Relaxed structures from a DFT study of an O vacancy near the interface of amorphous HfO2 on amorphous SiO2

They can include metastable forms and reference structures, such as a clean host or a free molecule. Learned potentials proposed many of the starting structures, and made any amorphous part.

A reaction's end (HHf40O149Si35, charge +1), relaxed in HSE06:
225
Lattice="11 0 0 0 11 0 0 0 24.3671" pbc="T T T"
O 7.025 3.687 0.079
Hf 8.029 7.36 0.135
Si 7.991 2.382 0.187
Hf 3.295 10.753 0.246
O 0.783 8.698 0.499
O 1.182 3.279 0.569
O 7.035 1.262 0.944
Hf 4.33 7.594 0.905
O 9.301 2.82 1.081
Hf 10.6 4.644 1.144
O 6.239 8.023 1.219
O 1.596 0.251 1.293
Hf 10.8 10.319 1.284
O 9.039 8.726 1.387
O 8.72 5.852 1.504
Hf 7.271 10.09 1.476
O 3.974 0.882 1.886
O 3.422 9.272 1.891
O 9.055 0.147 1.967
Hf 2.217 2.1 2.066
O 0.664 5.879 2.296
O 4.203 3.379 2.519
O 3.452 6.697 2.488
Hf 5.664 1.95 2.688
O 5.836 10.785 2.927
O 0.205 1.528 2.967
O 7.385 3.015 2.985
O 0.212 9.105 2.959
Hf 9.257 1.892 3.083
O 9.829 4.139 3.228
Hf 7.905 4.97 3.209
Hf 1.655 7.634 3.234
O 7.552 9.135 3.29
O 1.618 3.521 3.42
Hf 9.349 8.281 3.398
Hf 3.723 10.459 3.51
O 5.979 5.499 3.648
Hf 3.999 5.063 3.671
O 2.555 1.016 3.933
O 8.184 0.594 4.346
Hf 0.406 4.998 4.321
O 8.35 6.67 4.337
O 10.925 7.106 4.404
O 2.755 8.766 4.496
O 5.357 1.675 4.625
O 2.205 5.993 4.621
Hf 6.684 10.096 4.83
Hf 1.119 1.998 4.969
O 9.991 2.331 5.179
O 4.694 10.163 5.225
O 9.283 9.092 5.296
O 3.909 3.891 5.351
O 7.645 4.428 5.44
O 6.159 8.18 5.468
O 4.485 6.303 5.59
O 0.286 0.181 5.657
Hf 6.551 6.227 5.678
O 1.281 3.877 5.831
O 10.19 5.296 6.018
Hf 9.208 0.366 6.054
Hf 4.141 8.363 6.148
Hf 9.824 7.298 6.196
Hf 4.453 2.175 6.32
O 2.438 1.627 6.615
Hf 9.081 3.629 6.556
Hf 2.768 5.153 6.588
O 7.307 10.66 6.685
O 8.06 6.781 7.066
O 0.457 8.06 7.106
O 8.388 1.839 7.155
Hf 0.829 10.102 7.196
O 2.761 9.64 7.391
O 3.233 6.972 7.544
O 4.877 0.547 7.55
O 5.935 2.853 7.587
O 9.825 10.343 7.746
O 5.085 8.733 7.933
O 3.439 3.681 7.954
O 1.261 5.541 8.036
O 0.048 3.043 8.051
O 5.853 5.73 8.078
Hf 6.784 0.94 8.204
Hf 1.858 2.237 8.49
O 8.844 4.269 8.47
O 0.921 0.451 8.673
Hf 1.657 7.461 8.75
Hf 7.819 6.042 8.955
Hf 4.037 10.305 8.953
Hf 5.171 3.987 9.173
Hf 10.845 4.634 9.23
O 9.822 6.504 9.276
Hf 4.883 7.312 9.344
O 3.343 1.279 9.529
O 8.411 1.124 9.643
O 0.416 8.969 9.587
O 6.094 10.46 9.599
O 3.186 8.432 9.705
Hf 10.116 10.812 9.714
O 6.915 7.589 9.796
O 3.93 5.613 10.049
O 5.902 2.255 10.117
O 6.912 4.605 10.169
O 1.451 3.588 10.309
O 1.133 6.324 10.51
Hf 8.007 2.904 10.586
O 9.062 9.289 10.643
O 9.863 3.705 10.889
Hf 10.405 7.706 10.9
H 3.951 3.574 10.997
Hf 7.052 9.341 10.992
O 10.864 0.955 11.09
O 5.124 8.323 11.284
O 3.902 10.573 11.275
Hf 4.22 1.609 11.388
Hf 2.517 5.13 11.468
Hf 0.305 2.639 11.9
O 8.966 6.66 11.885
Si 4.183 9.277 12.214
O 7.321 10.878 12.159
O 2.437 1.983 12.343
O 7.87 2.415 12.439
O 0.354 7.9 12.578
O 5.443 1.572 12.899
O 1.02 4.4 12.978
O 3.502 5.865 13.005
O 7.258 8.207 12.976
O 2.926 8.67 13.019
Si 7.008 1.177 13.051
Si 8.394 7.056 13.318
O 5.209 9.725 13.415
Si 1.905 1.461 13.835
O 0.374 1.918 13.758
O 2.058 10.886 13.91
O 7.716 5.854 14.144
Si 0.053 7.65 14.133
Si 6.169 8.662 14.155
O 9.668 4.19 14.279
O 9.448 7.806 14.297
Si 0.252 4.617 14.449
Si 4.337 6.027 14.38
O 5.366 7.299 14.404
Si 2.308 9.38 14.361
O 7.437 0.903 14.577
O 5.08 4.601 14.609
O 0.449 6.196 14.678
O 2.829 2.175 14.916
O 0.943 8.736 14.915
Si 8.408 4.775 15.146
O 7.058 9.376 15.297
O 3.371 9.332 15.567
O 7.235 3.814 15.744
O 3.486 6.288 15.747
O 0.731 3.914 15.815
Si 7.674 10.844 15.752
Si 5.619 3.909 15.98
O 9.223 10.919 16.24
O 4.962 2.458 16.299
Si 3.411 2.014 16.414
O 9.117 5.489 16.402
O 0.31 1.467 16.834
O 3.097 0.531 16.935
O 6.848 0.267 17.06
Si 0.904 2.972 17.117
Si 3.356 9.957 17.055
O 5.084 4.828 17.218
Si 4.216 6.209 17.203
Si 10.02 0.678 17.441
O 2.505 2.946 17.378
O 5.332 7.351 17.449
O 4.777 9.837 17.723
Si 8.94 5.736 17.98
O 2.366 9.095 17.989
O 9.163 1.822 18.232
O 7.63 6.566 18.246
Si 6.175 10.377 18.203
O 3.106 6.498 18.34
O 0.168 3.487 18.469
O 10.209 6.561 18.509
Si 6.445 7.531 18.609
O 7.015 9.045 18.572
O 10.394 10.595 18.587
O 8.723 4.346 18.757
Si 2.602 7.884 19.049
Si 9.697 3.114 19.062
O 5.983 0.283 19.501
O 1.223 7.588 19.759
Si 10.678 7.237 19.887
O 5.897 7.124 20.078
Si 9.91 10.218 20.089
O 3.642 8.377 20.204
O 9.888 8.613 20.222
O 8.439 10.786 20.422
Si 7.03 0.516 20.686
O 9.671 2.879 20.678
O 7.205 2.101 20.82
O 10.456 6.178 21.098
Si 4.717 7.554 21.094
O 10.939 10.904 21.141
Si 8.361 2.863 21.637
O 3.935 6.277 21.706
O 7.812 4.329 22.017
O 6.347 10.956 22.025
O 5.396 8.49 22.254
Si 0.449 0.336 22.599
O 1.011 1.871 22.59
O 1.034 7.511 22.582
O 5.199 4.223 22.668
Si 10.658 6.595 22.65
O 2.598 4.111 22.793
Si 3.878 5.142 22.873
O 1.747 10.287 22.94
Si 6.12 9.728 23.008
O 8.549 2.062 23.054
Si 6.684 4.624 23.149
O 9.42 7.462 23.149
Si 1.962 2.811 23.523
Si 1.602 8.676 23.504
O 6.772 6.152 23.574
O 10.778 5.362 23.703
O 10.45 0.023 23.798
O 7.487 9.342 23.795
O 3.183 8.616 23.861
O 3.066 1.806 24.163
O 3.933 5.922 24.28
O 5.246 10.276 24.277

A reaction's end (HHf40O149Si35, charge +1), relaxed in HSE06:
225
Lattice="11 0 0 0 11 0 0 0 24.3671" pbc="T T T"
O 7.01 3.686 0.081
Hf 8.024 7.358 0.139
Si 7.981 2.385 0.19
Hf 3.283 10.757 0.24
O 0.774 8.695 0.492
O 1.171 3.279 0.568
O 7.026 1.265 0.947
Hf 4.325 7.602 0.9
O 9.293 2.824 1.079
Hf 10.59 4.648 1.148
O 6.236 8.024 1.22
O 1.586 0.251 1.292
Hf 10.79 10.313 1.276
O 9.036 8.727 1.387
O 8.713 5.854 1.511
Hf 7.27 10.092 1.477
O 3.966 0.887 1.879
O 3.409 9.273 1.888
O 9.053 0.154 1.963
Hf 2.207 2.104 2.065
O 0.658 5.888 2.294
O 4.208 3.384 2.514
O 3.455 6.702 2.485
Hf 5.665 1.955 2.673
O 5.833 10.785 2.919
O 0.211 1.545 2.97
O 7.385 3.016 2.989
O 0.21 9.106 2.953
Hf 9.26 1.898 3.086
O 9.829 4.143 3.229
Hf 7.901 4.975 3.227
Hf 1.654 7.638 3.227
O 7.556 9.14 3.291
O 1.63 3.535 3.415
Hf 9.349 8.278 3.402
Hf 3.722 10.467 3.5
Hf 3.994 5.064 3.668
O 5.973 5.499 3.669
O 2.561 1.026 3.937
O 8.194 0.594 4.346
Hf 0.408 5.006 4.322
O 8.351 6.675 4.341
O 10.931 7.112 4.409
O 2.75 8.778 4.493
O 5.364 1.666 4.613
O 2.205 6.005 4.616
Hf 6.686 10.101 4.827
Hf 1.126 2.01 4.975
O 9.996 2.334 5.179
O 4.692 10.169 5.216
O 9.295 9.092 5.297
O 3.922 3.901 5.359
O 7.649 4.435 5.449
O 6.153 8.181 5.456
O 4.462 6.328 5.595
O 0.298 0.191 5.662
Hf 6.543 6.231 5.702
O 1.293 3.888 5.823
O 10.191 5.3 6.016
Hf 9.216 0.361 6.056
Hf 4.131 8.385 6.131
Hf 9.843 7.305 6.206
Hf 4.466 2.168 6.301
O 2.449 1.651 6.628
Hf 9.092 3.629 6.561
Hf 2.781 5.168 6.59
O 7.319 10.655 6.678
O 8.075 6.784 7.068
O 0.482 8.071 7.114
O 8.4 1.835 7.157
Hf 0.845 10.118 7.201
O 2.768 9.628 7.394
O 4.882 0.557 7.547
O 5.936 2.842 7.564
O 3.325 6.933 7.649
O 9.841 10.327 7.748
O 5.118 8.814 7.872
O 0.054 3.063 8.025
O 3.431 3.748 7.988
O 1.255 5.572 7.995
O 5.86 5.782 8.063
Hf 6.793 0.937 8.203
Hf 1.866 2.263 8.506
O 8.84 4.263 8.477
O 0.926 0.466 8.686
Hf 1.679 7.475 8.768
Hf 7.819 6.032 8.953
Hf 4.039 10.357 8.981
Hf 5.178 3.914 9.194
Hf 10.86 4.643 9.223
Hf 4.95 7.407 9.225
O 9.828 6.503 9.276
O 3.351 1.298 9.514
O 8.443 1.105 9.638
O 0.435 8.955 9.614
O 6.114 10.451 9.58
O 3.224 8.464 9.691
Hf 10.124 10.795 9.72
O 6.949 7.622 9.76
O 5.963 2.21 10.069
O 6.896 4.606 10.175
O 1.364 3.543 10.323
O 4.162 5.713 10.337
O 1.186 6.257 10.465
Hf 8.005 2.896 10.566
O 9.089 9.279 10.673
O 9.838 3.723 10.892
Hf 10.412 7.676 10.898
Hf 7.067 9.361 10.993
O 10.853 0.912 11.133
H 4.718 5.74 11.138
O 3.918 10.629 11.242
O 5.154 8.361 11.258
Hf 4.178 1.762 11.383
Hf 2.446 4.975 11.601
Hf 0.219 2.607 11.921
O 8.941 6.655 11.867
Si 4.193 9.327 12.167
O 7.309 10.896 12.162
O 2.385 2.03 12.356
O 7.905 2.411 12.427
O 0.396 7.755 12.566
O 5.444 1.649 12.862
Si 6.991 1.205 13.038
O 0.999 4.377 13.03
O 3.52 5.828 13.031
O 7.256 8.212 12.977
O 2.93 8.707 12.963
Si 8.386 7.053 13.307
O 5.204 9.744 13.399
Si 1.878 1.477 13.847
O 0.339 1.915 13.793
O 2.055 10.904 13.905
O 7.709 5.851 14.138
Si 0.069 7.606 14.126
Si 6.158 8.68 14.142
O 9.654 4.184 14.314
O 9.464 7.791 14.268
Si 2.311 9.387 14.316
Si 4.348 6.027 14.409
O 5.358 7.312 14.401
Si 0.233 4.599 14.51
O 7.396 0.928 14.574
O 5.102 4.611 14.642
O 0.45 6.175 14.741
O 2.811 2.193 14.922
O 0.946 8.733 14.858
Si 8.391 4.789 15.163
O 7.047 9.395 15.285
O 3.363 9.316 15.533
Si 7.66 10.864 15.739
O 7.238 3.818 15.778
O 3.498 6.283 15.775
O 0.713 3.892 15.867
Si 5.622 3.899 16.008
O 9.215 10.938 16.214
O 4.963 2.444 16.296
Si 3.412 2.002 16.41
O 9.091 5.534 16.405
O 3.102 0.512 16.907
O 0.319 1.439 16.859
Si 3.362 9.938 17.022
O 6.858 0.272 17.068
Si 0.913 2.938 17.158
Si 4.224 6.193 17.232
O 5.072 4.801 17.253
Si 10.008 0.664 17.438
O 2.515 2.918 17.399
O 5.357 7.319 17.467
O 4.793 9.814 17.668
Si 8.952 5.74 17.992
O 2.38 9.085 17.972
O 9.161 1.812 18.233
Si 6.171 10.367 18.192
O 7.654 6.565 18.32
O 3.113 6.496 18.365
O 0.187 3.446 18.515
O 10.235 6.552 18.507
Si 6.454 7.526 18.636
O 7.014 9.042 18.577
O 10.359 10.567 18.577
O 8.746 4.335 18.741
Si 9.699 3.095 19.073
Si 2.605 7.892 19.053
O 5.957 0.265 19.494
O 1.222 7.612 19.764
Si 10.682 7.237 19.89
O 5.892 7.13 20.101
Si 9.887 10.206 20.087
O 3.642 8.392 20.208
O 9.873 8.601 20.227
O 8.415 10.775 20.422
Si 7.004 0.504 20.68
O 9.648 2.865 20.687
O 7.181 2.089 20.816
O 10.46 6.173 21.097
Si 4.704 7.558 21.107
O 10.918 10.904 21.131
Si 8.334 2.852 21.638
O 3.913 6.281 21.705
O 7.787 4.319 22.014
O 6.321 10.946 22.02
O 5.382 8.481 22.276
Si 0.433 0.335 22.589
O 0.995 1.871 22.584
O 1.026 7.51 22.58
O 5.181 4.228 22.672
Si 10.65 6.593 22.651
O 2.581 4.114 22.792
Si 3.859 5.146 22.874
O 1.733 10.288 22.93
Si 6.109 9.726 23.016
O 8.526 2.054 23.055
O 9.409 7.458 23.146
Si 6.668 4.624 23.151
Si 1.946 2.811 23.519
Si 1.593 8.678 23.497
O 6.765 6.15 23.577
O 10.769 5.363 23.705
O 10.438 0.019 23.79
O 7.481 9.345 23.796
O 3.172 8.624 23.857
O 3.053 1.806 24.153
O 3.917 5.93 24.279
O 5.237 10.276 24.285
